Relaxed structures: GaAs/Al0.9375Ga0.0625As0.875Sb0.125 on GaAs(001)

Each layer is strained to the substrate's lattice, and an alloy is one quasirandom cell.

A superlattice of the two layers (Al23As46Ga25Sb2), relaxed in r2SCAN:
96
Lattice="7.9917 0 0 0 7.9917 0 0 0 34.3496" pbc="T T T"
Ga 0.005 3.996 0.668
Ga 3.992 4.006 0.686
Ga 0.002 7.99 0.658
Ga 3.995 7.981 0.678
As 1.994 4 2.098
As 5.999 4 2.091
As 1.994 7.987 2.09
As 5.999 7.987 2.087
Ga 1.997 1.996 3.507
Ga 5.996 1.997 3.504
Ga 1.994 5.995 3.516
Ga 5.998 5.994 3.512
As 0 1.997 4.928
As 3.997 1.997 4.925
As 0 5.994 4.936
As 3.997 5.994 4.928
Ga 3.997 0.001 6.348
Ga 3.996 3.995 6.347
Ga 0 0.002 6.351
Ga 0 3.994 6.35
As 1.999 0.001 7.768
As 5.993 0.001 7.768
As 1.999 3.995 7.768
As 5.993 3.995 7.768
Ga 1.999 1.998 9.188
Ga 5.993 1.997 9.187
Ga 1.998 5.994 9.187
Ga 5.994 5.994 9.186
As -0.001 1.997 10.606
As 3.997 1.997 10.607
As -0.001 5.995 10.606
As 3.997 5.995 10.605
Ga -0.001 0 12.027
Ga 3.997 0 12.027
Ga 3.998 3.996 12.024
Ga 7.99 3.996 12.024
As 1.998 0 13.445
As 5.993 0.001 13.449
As 1.998 3.996 13.438
As 5.993 3.996 13.446
Ga 1.998 2.002 14.86
Ga 5.993 1.999 14.869
Ga 1.998 5.99 14.859
Ga 5.993 5.993 14.868
As 0.004 2.004 16.29
As 3.99 2.003 16.293
As 0.004 5.989 16.285
As 3.991 5.99 16.291
Al 3.983 0 17.701
Al 0 4 17.714
Al 3.993 3.998 17.72
Al 0.011 7.989 17.693
As 1.994 4.002 19.149
As 5.996 4.002 19.142
As 1.992 7.988 19.14
As 5.997 7.988 19.09
Al 6.006 1.971 20.525
Al 5.994 6.023 20.545
Al 1.984 1.996 20.564
Al 1.994 5.998 20.583
As 4.014 1.981 21.936
As 7.971 1.975 21.989
As 4.012 6.018 21.987
As 7.97 6.018 21.995
Al 4.088 3.973 23.341
Ga 4 0.033 23.428
Al 7.89 3.996 23.377
Al 7.984 0.002 23.464
As 2.013 0.031 24.882
As 5.976 0.02 24.885
Sb 2.012 3.975 24.89
As 5.97 3.968 24.885
Al 5.897 5.993 26.27
Al 5.985 1.99 26.365
Al 2.111 6.102 26.366
Al 2.001 1.902 26.461
As 4.019 1.977 27.849
As 7.965 1.972 27.846
Sb 7.973 6.009 27.84
As 4.031 6.012 27.854
Al 4.025 0.005 29.304
Al 3.999 3.988 29.267
Al 7.966 0.092 29.396
Al 0.001 3.895 29.353
As 2.023 0.017 30.744
As 2.023 3.975 30.737
As 5.972 3.976 30.743
As 5.97 0.018 30.795
Al 2.025 1.998 32.187
Al 5.969 2.01 32.207
Al 2.001 5.991 32.151
Al 5.993 5.98 32.17
As 0.006 2.002 33.586
As 3.992 2.002 33.634
As 0.006 5.988 33.58
As 3.992 5.988 33.588
